Relaxed structures from a DFT study of amorphous CoSi2; melt-quenched

They can include metastable forms, forms that only their symmetry keeps from distorting, and reference structures, such as a clean host or a free molecule. Many lattices were held, and may come from another functional. Learned potentials proposed many of the starting structures, and made any amorphous part.

A cell of the glass (47 Co and 94 Si atoms), relaxed in PBEsol with its volume free:
141
Lattice="12.16 0 0 0 12.16 0 0 0 12.16" pbc="T T T"
Si 11.032 2.718 0.182
Co 1.419 8.095 0.249
Si 9.964 6.494 0.299
Co 6.205 10.702 0.269
Co 5.587 0.968 0.363
Si 4.064 11.474 0.615
Si 7.822 7.638 0.834
Si 1.436 1.542 0.936
Si 3.779 2.22 0.876
Si 7.033 5.121 0.854
Si 10.2 11.184 0.87
Si 8.691 2.997 1.007
Si 1.081 5.846 0.966
Si 5.697 8.615 1.01
Si 0.445 9.982 1.042
Co 2.94 4.333 1.236
Si 7.71 0.117 1.34
Si 10.516 8.812 1.375
Si 3.003 9.145 1.438
Co 8.377 9.918 1.439
Co 0.507 3.579 1.613
Si 3.557 6.562 1.814
Si 10.884 5.127 2.077
Si 5.012 4.593 2.203
Si 6.018 2.157 2.273
Co 8.545 6.077 2.386
Si 10.036 0.726 2.534
Co 10.415 2.927 2.476
Si 0.809 7.637 2.527
Si 6.032 10.515 2.495
Co 4.722 0.196 2.733
Si 2.559 0.684 2.859
Co 8.114 1.853 2.923
Co 10.801 7.213 2.936
Si 8.827 8.221 3.069
Si 0.13 2.09 3.296
Co 3.971 2.644 3.254
Si 1.977 3.995 3.282
Si 1.01 10.516 3.308
Si 8.487 4.033 3.35
Si 3.508 10.524 3.439
Co 2.878 8.046 3.458
Si 5.17 8.539 3.582
Co 4.745 6.338 3.766
Si 8.073 10.372 3.754
Si 6.758 0.312 3.946
Si 6.987 6.718 4.008
Si 11.092 11.828 4.342
Si 2.496 6.04 4.435
Co 1.009 0.365 4.471
Si 9.908 5.851 4.496
Co 8.952 0.078 4.602
Si 10.823 3.64 4.645
Si 4.947 4.266 4.669
Si 2.255 2.226 4.925
Si 10.792 8.323 4.921
Si 4.729 1.043 4.95
Si 7.92 2.166 5.171
Co 8.378 8.721 5.25
Si 1.735 8.569 5.275
Co 3.868 9.47 5.398
Co 0.03 10.153 5.417
Si 7.169 4.541 5.571
Si 4.53 7.265 5.797
Si 2.163 11.079 5.839
Si 6.236 9.083 5.881
Si 9.76 10.44 5.862
Si 0.553 4.41 5.959
Si 8.303 6.603 6.145
Si 0.151 1.431 6.187
Co 4.054 2.767 6.219
Si 5.029 11.19 6.235
Co 6.787 0.497 6.271
Si 11.517 6.499 6.44
Si 9.816 2.878 6.625
Si 2.967 4.72 6.572
Co 1.619 6.634 6.586
Si 9.002 0.515 6.818
Co 1.794 2.716 7.144
Si 5.456 4.433 7.249
Si 0.199 8.636 7.23
Co 7.627 3.027 7.289
Si 11.705 11.176 7.413
Si 3.3 0.842 7.536
Si 8.427 9.128 7.531
Si 5.662 1.861 7.692
Si 2.984 8.401 7.68
Co 3.236 10.652 7.719
Co 10.899 1.265 7.831
Co 3.98 6.338 7.75
Si 5.954 7.463 7.803
Si 11.927 3.365 7.992
Si 9.956 5.751 8.04
Co 9.629 10.969 8.15
Si 7.411 11.37 8.232
Co 8.082 7.004 8.36
Co 5.296 11.859 8.374
Si 5.192 9.636 8.583
Si 3.565 3.146 8.663
Co 9.817 3.612 8.748
Co 11.864 6.97 8.72
Si 0.958 1.399 8.817
Si 1.984 5.857 8.75
Si 7.728 4.872 9.145
Co 11.45 9.46 9.15
Co 5.913 3.497 9.284
Si 9.875 7.867 9.335
Si 1.521 10.175 9.278
Si 8.043 2.282 9.364
Co 1.452 3.721 9.51
Co 11.976 11.809 9.533
Si 4.8 5.441 9.617
Si 11.652 4.954 9.734
Si 3.556 11.518 9.844
Co 4.516 1.44 9.911
Co 8.523 0.117 10.021
Si 10.471 1.445 10.102
Si 7.385 8.274 10.082
Si 2.435 8.046 10.293
Si 6.211 12.039 10.488
Si 10.279 10.875 10.64
Si 2.576 1.766 10.782
Co 1.114 6.165 10.76
Co 3.703 3.735 10.865
Si 9.646 4.435 10.923
Si 11.842 8.007 10.924
Si 4.967 9.507 10.947
Co 8.137 6.338 11.029
Co 0.453 1.564 11.099
Si 8.002 10.303 11.2
Co 7.636 3.727 11.324
Si 5.814 6.742 11.317
Si 5.636 2.894 11.48
Co 9.543 8.523 11.48
Co 2.715 10.183 11.495
Si 0.869 11.566 11.493
Si 7.779 1.445 11.611
Si 3.189 5.777 11.597
Si 1.358 3.827 11.678
Co 11.495 4.932 12.024
Co 3.93 7.825 12.038

A cell of the glass (47 Co and 94 Si atoms), relaxed in PBEsol with its volume free:
141
Lattice="12.1972 0 0 0 12.1972 0 0 0 12.1972" pbc="T T T"
Co 5.189 5.616 0.003
Si 1.401 11.212 0.137
Co 1.753 3.22 0.241
Si 9.942 5.496 0.194
Co 1.321 6.045 0.229
Si 5.991 7.692 0.184
Si 11.997 1.843 0.371
Si 5.882 10.216 0.423
Co 3.651 11.477 0.495
Co 8.005 6.537 0.559
Si 5.34 1.029 0.698
Si 3.188 5.005 0.696
Co 8.365 3.873 0.771
Co 4.383 3.1 0.888
Si 11.828 7.278 1.15
Si 10.286 11.855 1.167
Si 7.752 0.104 1.352
Si 3.365 9.428 1.353
Si 6.273 4.154 1.455
Co 9.656 9.477 1.539
Co 1.386 8.431 1.738
Si 11.939 9.998 1.732
Co 0.173 0.126 1.821
Si 10.239 2.908 1.777
Si 4.219 6.939 1.827
Si 0.956 4.596 1.96
Si 1.438 2.031 2.186
Co 6.319 6.571 2.199
Co 9.919 6.883 2.154
Si 8.053 2.189 2.366
Si 7.967 8.081 2.374
Co 7.066 10.247 2.376
Si 5.237 11.625 2.53
Si 2.478 11.922 2.464
Si 8.312 5.305 2.564
Si 3.8 1.807 2.758
Si 11.013 4.943 2.812
Co 2.522 5.93 2.854
Si 3.923 4.128 3.01
Co 10.006 0.905 3.062
Si 9.117 10.97 3.145
Si 5.667 8.566 3.346
Co 3.355 8.404 3.359
Si 1.628 9.976 3.442
Si 10.632 8.884 3.561
Si 6.033 4.889 3.766
Si 1.125 7.5 3.831
Si 11.711 11.876 3.952
Co 4.178 0.216 4.399
Si 1.055 2.668 4.409
Si 9.833 6.705 4.359
Si 7.446 2.775 4.578
Si 3.93 6.455 4.581
Co 6.172 6.845 4.742
Si 7.378 10.382 4.688
Si 5.085 2.312 4.809
Si 1.913 4.825 4.768
Si 11.049 1.936 4.854
Co 8.082 4.994 4.861
Si 3.861 10.095 4.871
Si 10.096 4.048 4.988
Si 9.034 0.427 5.161
Co 9.957 10.444 5.213
Si 11.914 5.575 5.34
Co 11.65 7.816 5.357
Si 6.39 0.236 5.538
Si 2.372 1.062 5.529
Co 1.853 9.056 5.493
Si 8.052 7.259 5.741
Si 0.009 10.291 5.651
Si 5.723 8.295 6.43
Co 3.211 5.336 6.531
Si 5.49 5.685 6.546
Co 7.812 1.651 6.649
Si 3.063 7.581 6.551
Si 4.285 3.386 6.735
Si 7.012 3.868 6.727
Co 6.291 10.456 6.713
Si 4.302 11.758 6.661
Si 8.476 9.462 6.791
Si 8.987 5.241 6.954
Si 0.827 0.015 7.11
Si 10.097 2.007 7.202
Co 11.096 4.351 7.223
Si 0.728 7.807 7.234
Co 3.939 9.596 7.233
Si 10.341 11.314 7.243
Si 1.137 4.866 7.398
Si 10.799 6.833 7.376
Si 1.717 10.003 7.716
Si 2.675 1.871 7.787
Si 7.729 11.755 7.809
Co 8.704 7.376 7.939
Co 4.592 7.066 8.127
Si 0.313 2.596 8.17
Co 8.611 3.494 8.337
Co 2.2 6.561 8.403
Co 2.828 11.845 8.382
Si 6.577 2.256 8.542
Co 11.386 0.6 8.584
Si 3.901 5.042 8.789
Si 6.657 7.667 8.798
Si 5.563 10.232 8.85
Co 4.436 2.902 8.995
Co 12.065 5.971 9.121
Si 8.024 5.517 9.199
Co 8.432 1.151 9.28
Co 0.94 8.562 9.307
Si 3.219 8.597 9.286
Co 9.652 11.032 9.355
Si 4.48 0.745 9.452
Si 10.477 4.291 9.504
Si 8.81 8.945 9.6
Si 11.796 10.33 9.578
Si 1.21 0.334 9.787
Si 10.002 6.738 9.809
Si 2.405 3.035 10.17
Si 7.605 11.094 10.266
Co 0.269 2.278 10.432
Si 2.019 5.657 10.359
Si 4.887 7.043 10.385
Si 10.339 1.408 10.476
Si 3.251 10.957 10.454
Co 6.616 9.102 10.556
Si 8.395 2.993 10.709
Co 5.442 11.484 10.815
Si 12.144 7.254 10.924
Si 5.197 3.631 10.968
Si 7.007 0.996 11.202
Si 0.102 4.519 11.238
Si 7.18 5.034 11.298
Co 11.75 11.976 11.304
Co 4.209 9.078 11.424
Si 10.194 10.16 11.507
Co 10.47 3.4 11.644
Co 9.041 12.17 11.591
Si 2.112 8.182 11.679
Co 0.138 9.395 11.746
Co 10.133 7.761 11.805
Si 3.107 1.458 11.962
Si 8.161 8.732 12.12
